Relaxed surfaces of Ta2N3F (C2/m)

Miller indices refer to the conventional cell with roughly a = 10.3 Å, b = 3.9 Å, c = 9.0 Å, beta = 113.7°. A slab's termination, or an adsorbate's site, needn't be the most stable one. Unless it was free, the lattice is the bulk crystal's, which may come from another functional.

A (001) slab (4 F, 12 N and 8 Ta atoms), relaxed in r2SCAN:
24
Lattice="3.9031 0 0 -1.9515 5.14 0 0 0 31.1179" pbc="T T F"
F 1.952 3.712 7.22
N 0 2.487 8.995
Ta 1.951 3.122 9
N 1.952 4.634 10.13
Ta -0.001 1.378 10.676
N 1.952 1.907 10.732
N 0 3.141 12.109
Ta 1.952 3.69 12.146
N 0 0.427 12.674
Ta 0 1.979 13.812
N 1.951 2.533 13.8
F 0 0.669 15.416
F 0 3.035 15.701
N 1.952 1.17 17.318
Ta 0 1.725 17.306
N 0 3.276 18.443
Ta 1.951 0.014 18.971
N 0 0.563 19.009
N 1.951 1.796 20.386
Ta 0.001 2.325 20.442
N 0 4.21 20.988
Ta 1.952 0.581 22.118
N 0 1.216 22.123
F 0 5.131 23.898
